Relaxed structures from a DFT study of In on Ga's site at the intrinsic stacking fault on (111) in GaN (F-43m)

They can include metastable forms and reference structures, such as a clean host or a free molecule. Learned potentials proposed many of the starting structures, and made any amorphous part.

A guest at one site (Ga95InN96), relaxed in r2SCAN:
192
Lattice="9.543 -5.5097 0 0 11.0193 0 0 0 20.7713" pbc="T T T"
Ga 4.766 -2.75 0
In 0 0.001 0.002
Ga 6.362 0.001 0.002
Ga 4.777 2.759 0
Ga 0 5.504 0
Ga 3.181 5.511 0.002
N 4.773 -2.754 1.951
N 7.954 -2.752 1.952
N 3.182 -0.001 1.952
N 6.362 0.001 1.954
N 1.589 2.758 1.952
N 4.77 2.755 1.952
N 7.95 2.756 1.952
N 0 5.512 1.951
N 3.181 5.511 1.954
N 6.361 5.509 1.952
N 1.593 8.266 1.952
N 0 0.001 2.113
Ga 6.364 -3.673 2.6
Ga 1.608 -0.927 2.639
Ga 4.774 -0.919 2.603
Ga 7.953 -0.914 2.603
Ga 3.179 1.837 2.6
Ga 6.359 1.837 2.603
Ga 0 1.858 2.639
Ga 1.59 4.596 2.603
Ga 4.769 4.59 2.603
Ga 7.935 4.582 2.639
Ga 0 7.349 2.6
Ga 3.184 7.346 2.603
N 6.364 -3.673 4.55
N 3.179 1.836 4.55
N 0 7.35 4.55
N 1.602 -0.924 4.581
N 4.774 -0.92 4.552
N 7.953 -0.914 4.552
N 6.359 1.837 4.552
N 0 1.851 4.581
N 1.59 4.596 4.552
N 4.769 4.59 4.552
N 7.941 4.586 4.581
N 3.184 7.347 4.552
Ga 7.952 -4.59 5.208
Ga 3.19 -1.841 5.212
Ga 6.365 -1.836 5.198
Ga 1.591 0.92 5.208
Ga 4.769 0.917 5.198
Ga 7.952 0.922 5.198
Ga 0 3.685 5.212
Ga 3.178 3.673 5.198
Ga 6.353 3.669 5.212
Ga 1.591 6.432 5.198
Ga 4.774 6.427 5.198
Ga 0 9.183 5.208
N 6.363 -1.836 7.147
N 4.77 0.918 7.147
N 7.952 0.921 7.147
N 3.18 3.674 7.147
N 1.591 6.431 7.147
N 4.773 6.428 7.147
N 7.952 -4.59 7.155
N 3.186 -1.838 7.157
N 1.591 0.92 7.155
N 0 3.68 7.157
N 6.357 3.672 7.157
N 0 9.183 7.155
Ga 4.776 -2.756 7.799
Ga 7.953 -2.752 7.798
Ga 0 0.001 7.799
Ga 3.182 0 7.798
Ga 6.362 0.001 7.794
Ga 1.59 2.757 7.798
Ga 4.767 2.754 7.799
Ga 7.951 2.756 7.798
Ga 0 5.516 7.799
Ga 3.181 5.511 7.794
Ga 6.361 5.51 7.798
Ga 1.592 8.265 7.798
N 4.773 -2.755 9.744
N 7.952 -2.753 9.744
N 0 0.001 9.744
N 3.182 0.001 9.744
N 6.362 0.001 9.741
N 1.591 2.757 9.744
N 4.77 2.755 9.744
N 7.952 2.755 9.744
N 0 5.513 9.744
N 3.181 5.511 9.741
N 6.361 5.511 9.744
N 1.591 8.265 9.744
Ga 7.952 -4.59 10.388
Ga 3.181 -1.836 10.386
Ga 6.362 -1.835 10.389
Ga 1.591 0.92 10.388
Ga 4.772 0.919 10.389
Ga 7.952 0.919 10.389
Ga 0 3.675 10.386
Ga 3.181 3.675 10.389
Ga 6.362 3.674 10.386
Ga 1.591 6.429 10.389
Ga 4.771 6.428 10.389
Ga 0 9.184 10.388
N 7.952 -4.59 12.334
N 3.179 -1.835 12.332
N 6.361 -1.835 12.335
N 1.59 0.919 12.334
N 4.772 0.92 12.335
N 7.952 0.919 12.335
N 0 3.673 12.332
N 3.181 3.675 12.335
N 6.363 3.675 12.332
N 1.591 6.428 12.335
N 4.771 6.429 12.335
N 0 9.184 12.334
Ga 4.769 -2.752 12.975
Ga 7.953 -2.754 12.976
Ga 0 0.001 12.977
Ga 3.181 0.001 12.976
Ga 6.362 0.001 12.981
Ga 1.59 2.756 12.976
Ga 4.774 2.758 12.975
Ga 7.952 2.756 12.976
Ga 0 5.508 12.975
Ga 3.181 5.511 12.981
Ga 6.362 5.511 12.976
Ga 1.59 8.266 12.976
N 7.951 -2.755 14.924
N 4.764 -2.749 14.921
N 0 0.001 14.925
N 3.18 0.003 14.924
N 6.362 0.001 14.93
N 1.591 2.755 14.924
N 4.779 2.76 14.921
N 7.954 2.756 14.924
N 0 5.502 14.922
N 3.181 5.511 14.93
N 6.362 5.512 14.924
N 1.589 8.265 14.924
Ga 6.353 -3.667 15.561
Ga 1.59 -0.917 15.57
Ga 4.769 -0.915 15.574
Ga 7.952 -0.921 15.574
Ga 0 1.838 15.57
Ga 3.189 1.843 15.561
Ga 6.365 1.839 15.574
Ga 1.591 4.589 15.574
Ga 4.774 4.595 15.574
Ga 7.952 4.593 15.57
Ga 0 7.338 15.561
Ga 3.178 7.349 15.574
N 6.341 -3.66 17.501
N 1.588 -0.916 17.521
N 4.765 -0.912 17.524
N 7.951 -0.925 17.524
N 0 1.835 17.521
N 3.202 1.85 17.501
N 6.37 1.84 17.524
N 1.592 4.585 17.524
N 4.778 4.598 17.524
N 7.955 4.594 17.521
N 0 7.324 17.501
N 3.173 7.35 17.524
Ga 7.928 -4.576 18.14
Ga 1.615 0.934 18.14
Ga 0 9.155 18.14
Ga 3.177 -1.833 18.173
Ga 6.354 -1.832 18.169
Ga 4.778 0.925 18.169
Ga 7.954 0.911 18.169
Ga 0 3.669 18.173
Ga 3.189 3.677 18.169
Ga 6.366 3.677 18.173
Ga 1.589 6.42 18.169
Ga 4.764 6.435 18.169
N 7.824 -4.516 20.069
N 3.175 -1.832 20.125
N 6.341 -1.819 20.12
N 4.796 0.93 20.12
N 7.949 0.893 20.12
N 1.719 0.993 20.069
N 0 3.668 20.125
N 3.202 3.691 20.12
N 6.367 3.677 20.125
N 1.594 6.403 20.12
N 4.747 6.439 20.12
N 0 9.036 20.069
Ga 7.928 -2.723 20.769
Ga 3.22 0.007 20.769
Ga 7.938 2.72 20.769
Ga 1.615 2.787 20.769
Ga 6.323 5.516 20.769
Ga 1.605 8.229 20.769
